Relaxed structures from a DFT study of BN adsorbed on Si-terminated NiSi2(111)

They can include metastable forms and reference structures, such as a clean host or a free molecule. Learned potentials proposed many of the starting structures, and made any amorphous part.

A slab (BNNi36Si72), relaxed in rev-vdW-DF2 with the first 54 atoms held:
110
Lattice="11.5344 0 0 -5.7672 9.9891 0 0 0 25" pbc="T T F"
Si 0 2.22 6
Si 3.845 2.22 6
Si 7.69 2.22 6
Si -1.922 5.55 6
Si 1.922 5.55 6
Si 5.767 5.55 6
Si -3.845 8.879 6
Si 0 8.879 6
Si 3.845 8.879 6
Ni 1.922 1.11 6.785
Ni 5.767 1.11 6.785
Ni 9.612 1.11 6.785
Ni 0 4.44 6.785
Ni 3.845 4.44 6.785
Ni 7.69 4.44 6.785
Ni -1.922 7.769 6.785
Ni 1.922 7.769 6.785
Ni 5.767 7.769 6.785
Si 0 0 7.57
Si 3.845 0 7.57
Si 7.69 0 7.57
Si -1.922 3.33 7.57
Si 1.922 3.33 7.57
Si 5.767 3.33 7.57
Si -3.845 6.659 7.57
Si 0 6.659 7.57
Si 3.845 6.659 7.57
Si 1.922 1.11 9.139
Si 5.767 1.11 9.139
Si 9.612 1.11 9.139
Si 0 4.44 9.139
Si 3.845 4.44 9.139
Si 7.69 4.44 9.139
Si -1.922 7.769 9.139
Si 1.922 7.769 9.139
Si 5.767 7.769 9.139
Ni 0 0 9.924
Ni 3.845 0 9.924
Ni 7.69 0 9.924
Ni -1.922 3.33 9.924
Ni 1.922 3.33 9.924
Ni 5.767 3.33 9.924
Ni -3.845 6.659 9.924
Ni 0 6.659 9.924
Ni 3.845 6.659 9.924
Si 0 2.22 10.709
Si 3.845 2.22 10.709
Si 7.69 2.22 10.709
Si -1.922 5.55 10.709
Si 1.922 5.55 10.709
Si 5.767 5.55 10.709
Si -3.845 8.879 10.709
Si 0 8.879 10.709
Si 3.845 8.879 10.709
Si -1.888 3.314 12.27
Si 1.954 3.309 12.276
Si 5.798 3.302 12.273
Si -3.816 6.641 12.267
Si 0.037 6.646 12.279
Si 3.871 6.646 12.27
Si -5.733 9.972 12.273
Si -1.883 9.962 12.276
Si 1.958 9.97 12.272
Ni 7.728 2.2 13.048
Ni 0.037 2.203 13.062
Ni 3.878 2.186 13.063
Ni -1.895 5.537 13.055
Ni 1.961 5.529 13.081
Ni 5.795 5.527 13.055
Ni -3.81 8.852 13.06
Ni 0.047 8.863 13.086
Ni 3.882 8.861 13.057
Si 9.651 1.092 13.847
Si 3.882 4.402 13.818
Si 7.721 4.418 13.843
Si 5.805 7.744 13.845
Si 1.956 1.079 13.852
Si 5.811 1.098 13.874
Si 0.023 4.421 13.85
Si 1.968 7.748 13.882
Si -1.882 7.75 13.859
Si 0.064 2.196 15.44
Si 7.781 2.164 15.425
Si -1.897 5.522 15.434
Si 5.805 5.51 15.413
Si -3.796 8.826 15.44
Si 3.895 8.894 15.429
Si 3.898 2.161 15.451
Si 1.954 5.531 15.47
Si 0.067 8.859 15.473
Ni 3.856 4.376 16.086
Ni 7.715 4.391 16.146
Ni 5.8 7.726 16.143
Ni 1.976 1.044 16.152
Ni 5.846 1.097 16.19
Ni 9.694 1.096 16.166
Ni 0.017 4.427 16.157
Ni -1.867 7.738 16.166
Ni 1.994 7.751 16.206
Si -1.898 3.309 16.892
Si 1.906 3.263 16.901
Si -3.804 6.621 16.889
Si 0.053 6.636 16.892
Si 3.888 6.658 16.94
Si -5.714 9.935 16.882
Si -1.858 9.963 16.91
Si 1.994 9.979 16.932
Si 5.843 3.286 16.962
B 4.357 5.123 18.099
N 4.993 3.993 18.317

A slab (BNNi36Si72), relaxed in rev-vdW-DF2 with the first 54 atoms held:
110
Lattice="11.5344 0 0 -5.7672 9.9891 0 0 0 25" pbc="T T F"
Si 0 2.22 6
Si 3.845 2.22 6
Si 7.69 2.22 6
Si -1.922 5.55 6
Si 1.922 5.55 6
Si 5.767 5.55 6
Si -3.845 8.879 6
Si 0 8.879 6
Si 3.845 8.879 6
Ni 1.922 1.11 6.785
Ni 5.767 1.11 6.785
Ni 9.612 1.11 6.785
Ni 0 4.44 6.785
Ni 3.845 4.44 6.785
Ni 7.69 4.44 6.785
Ni -1.922 7.769 6.785
Ni 1.922 7.769 6.785
Ni 5.767 7.769 6.785
Si 0 0 7.57
Si 3.845 0 7.57
Si 7.69 0 7.57
Si -1.922 3.33 7.57
Si 1.922 3.33 7.57
Si 5.767 3.33 7.57
Si -3.845 6.659 7.57
Si 0 6.659 7.57
Si 3.845 6.659 7.57
Si 1.922 1.11 9.139
Si 5.767 1.11 9.139
Si 9.612 1.11 9.139
Si 0 4.44 9.139
Si 3.845 4.44 9.139
Si 7.69 4.44 9.139
Si -1.922 7.769 9.139
Si 1.922 7.769 9.139
Si 5.767 7.769 9.139
Ni 0 0 9.924
Ni 3.845 0 9.924
Ni 7.69 0 9.924
Ni -1.922 3.33 9.924
Ni 1.922 3.33 9.924
Ni 5.767 3.33 9.924
Ni -3.845 6.659 9.924
Ni 0 6.659 9.924
Ni 3.845 6.659 9.924
Si 0 2.22 10.709
Si 3.845 2.22 10.709
Si 7.69 2.22 10.709
Si -1.922 5.55 10.709
Si 1.922 5.55 10.709
Si 5.767 5.55 10.709
Si -3.845 8.879 10.709
Si 0 8.879 10.709
Si 3.845 8.879 10.709
Si -1.897 3.304 12.275
Si 1.954 3.314 12.273
Si 5.801 3.308 12.27
Si -3.812 6.633 12.274
Si 0.033 6.639 12.276
Si 3.874 6.643 12.27
Si -5.732 9.972 12.266
Si -1.883 9.974 12.271
Si 1.95 9.974 12.28
Ni 5.797 5.526 13.045
Ni 0.035 2.196 13.061
Ni 3.88 2.201 13.056
Ni 7.716 2.202 13.086
Ni -1.888 5.517 13.064
Ni 1.955 5.533 13.066
Ni -3.804 8.859 13.054
Ni 0.032 8.857 13.086
Ni 3.889 8.866 13.056
Si 1.96 1.087 13.842
Si 3.881 4.421 13.85
Si -1.887 7.733 13.824
Si 5.811 7.745 13.844
Si 1.976 7.751 13.85
Si 5.799 1.09 13.879
Si 9.649 1.09 13.858
Si 0.04 4.411 13.853
Si 7.721 4.427 13.872
Si 0.062 2.172 15.44
Si 3.904 2.24 15.428
Si -1.867 5.497 15.449
Si 1.969 5.528 15.444
Si 5.782 5.496 15.419
Si -3.776 8.843 15.411
Si 3.928 8.854 15.436
Si 7.735 2.204 15.469
Si 0.076 8.865 15.472
Ni 2.002 1.071 16.141
Ni -1.828 7.711 16.097
Ni 5.852 7.723 16.149
Ni 5.811 1.097 16.204
Ni 9.67 1.082 16.166
Ni 0.055 4.38 16.155
Ni 3.875 4.429 16.17
Ni 7.723 4.431 16.189
Ni 2.015 7.76 16.156
Si 3.916 0.01 16.937
Si -1.878 3.305 16.909
Si 1.977 3.279 16.887
Si 5.805 3.324 16.929
Si 0.128 6.597 16.9
Si 3.929 6.641 16.895
Si -5.697 9.955 16.891
Si 1.982 9.97 16.891
Si -3.817 6.612 16.964
B -2.311 8.47 18.105
N -2.933 7.328 18.293

A slab (BNNi36Si72), relaxed in rev-vdW-DF2 with the first 54 atoms held:
110
Lattice="11.5344 0 0 -5.7672 9.9891 0 0 0 25" pbc="T T F"
Si 0 2.22 6
Si 3.845 2.22 6
Si 7.69 2.22 6
Si -1.922 5.55 6
Si 1.922 5.55 6
Si 5.767 5.55 6
Si -3.845 8.879 6
Si 0 8.879 6
Si 3.845 8.879 6
Ni 1.922 1.11 6.785
Ni 5.767 1.11 6.785
Ni 9.612 1.11 6.785
Ni 0 4.44 6.785
Ni 3.845 4.44 6.785
Ni 7.69 4.44 6.785
Ni -1.922 7.769 6.785
Ni 1.922 7.769 6.785
Ni 5.767 7.769 6.785
Si 0 0 7.57
Si 3.845 0 7.57
Si 7.69 0 7.57
Si -1.922 3.33 7.57
Si 1.922 3.33 7.57
Si 5.767 3.33 7.57
Si -3.845 6.659 7.57
Si 0 6.659 7.57
Si 3.845 6.659 7.57
Si 1.922 1.11 9.139
Si 5.767 1.11 9.139
Si 9.612 1.11 9.139
Si 0 4.44 9.139
Si 3.845 4.44 9.139
Si 7.69 4.44 9.139
Si -1.922 7.769 9.139
Si 1.922 7.769 9.139
Si 5.767 7.769 9.139
Ni 0 0 9.924
Ni 3.845 0 9.924
Ni 7.69 0 9.924
Ni -1.922 3.33 9.924
Ni 1.922 3.33 9.924
Ni 5.767 3.33 9.924
Ni -3.845 6.659 9.924
Ni 0 6.659 9.924
Ni 3.845 6.659 9.924
Si 0 2.22 10.709
Si 3.845 2.22 10.709
Si 7.69 2.22 10.709
Si -1.922 5.55 10.709
Si 1.922 5.55 10.709
Si 5.767 5.55 10.709
Si -3.845 8.879 10.709
Si 0 8.879 10.709
Si 3.845 8.879 10.709
Si 3.883 0.002 12.27
Si -1.892 3.307 12.278
Si 1.947 3.315 12.279
Si 5.785 3.296 12.27
Si -3.805 6.637 12.272
Si 0.035 6.644 12.279
Si 3.868 6.633 12.268
Si -5.733 9.982 12.269
Si 1.95 9.973 12.274
Ni 5.794 5.503 13.032
Ni -3.791 8.879 13.032
Ni 0.032 2.192 13.074
Ni 3.859 2.212 13.105
Ni 7.712 2.201 13.07
Ni -1.886 5.528 13.051
Ni 1.963 5.535 13.074
Ni 0.027 8.868 13.07
Ni 3.878 8.86 13.053
Si 5.822 7.737 13.73
Si 1.946 1.085 13.902
Si 5.788 1.098 13.875
Si 9.639 1.091 13.857
Si 0.045 4.414 13.859
Si 3.879 4.432 13.903
Si 7.724 4.421 13.858
Si -1.89 7.748 13.858
Si 1.952 7.755 13.857
Si -1.815 5.488 15.421
Si 5.817 5.479 15.403
Si 3.901 8.847 15.408
Si -3.759 8.872 15.404
Si 0.033 2.187 15.473
Si 3.855 2.215 15.496
Si 7.729 2.194 15.455
Si 1.967 5.538 15.473
Si 0.042 8.859 15.455
Ni 5.888 7.7 15.933
Ni 1.925 1.055 16.235
Ni 5.782 1.103 16.179
Ni 9.639 1.066 16.164
Ni 0.07 4.399 16.172
Ni 7.765 4.418 16.17
Ni 3.894 4.467 16.236
Ni -1.866 7.716 16.17
Ni 1.973 7.768 16.165
Si -1.869 3.294 16.92
Si 1.973 3.301 16.926
Si 5.823 3.329 16.918
Si -3.741 6.599 16.938
Si 0.057 6.631 16.92
Si -1.893 9.941 16.918
Si 1.948 9.975 16.883
Si 3.917 6.762 17.003
Si 5.716 9.875 17.003
N 6.654 7.256 18.028
B 5.482 7.933 17.992
